Crystal record: BaGaInS4 (P4/nbm)

BaGaInS4 was modelled from SrGaAlSe4 (P4/nbm; itself a constructed crystal) by replacing Se by S, then replacing Al by In, then replacing Sr by Ba.

Method
The geometry is from r2SCAN (our DFT code, 500 eV cutoff) under symmetry constraints. Single-point runs followed with the hybrid HSE06 (our DFT code). Values from PBEsol (our DFT code) follow a separate relaxation.

Computing times, on virtual CPUs of a shared AMD EPYC server
Method | k-points | One run
r2SCAN (our DFT code) | 4×4×4 | 63 s on 1 CPU
PBEsol (our DFT code) | 4×4×4 | 44 s on 1 CPU
r2SCAN+rVV10 (our DFT code) | 4×4×4 | 34 s on 8 CPUs
LMBJ (VASP) | 4×4×4 | not given
M06-2X (VASP) | 2×2×3 | not given
HSE06 (our DFT code) | 2×2×3 | 84 s on 1 CPU
One run is the wall time to compute the 14-atom cell from scratch, at fixed geometry with those k-points, plus any analysis of its bands, orbitals and charges, which differs between methods.

The formation energy's elemental references include the S8 molecule.

Properties
Band gap (eV): r2SCAN gives 2.85, HSE06 gives 3.46, PBEsol gives 2.27
Formation energy (eV/atom): r2SCAN gives −1.332, PBEsol gives −1.130
Volume per atom (Å³): r2SCAN gives 26.91, PBEsol gives 25.66
Mean static permittivity: r2SCAN gives 9.7, PBEsol gives 10.4
Bulk modulus (GPa): PBEsol gives 33

In r2SCAN the gap is indirect; the valence edge is mainly S p; the conduction edge is mainly Ga s and S p. M06-2X typically makes a semiconductor's gap 2.3 eV too wide. The hybrid M06-2X in the program VASP disagrees on the band gap, giving 6.16 eV.

Stability
At 0 K, r2SCAN finds no imaginary vibration at the zone centre.

Structure
The crystal is tetragonal (P4/nbm). Its primitive cell in POSCAR format:
BaGaInS4
1.0
7.7754 0 0
0 7.7754 0
0 0 6.2306
In Ga S Ba
2 2 8 2
Direct
0.5 0 0
0 0.5 0
0.5 0 0.5
0 0.5 0.5
0.8355 0.6645 0.2666
0.6645 0.8355 0.7334
0.3355 0.8355 0.2666
0.1645 0.6645 0.7334
0.1645 0.3355 0.2666
0.3355 0.1645 0.7334
0.6645 0.1645 0.2666
0.8355 0.3355 0.7334
0 0 0
0.5 0.5 0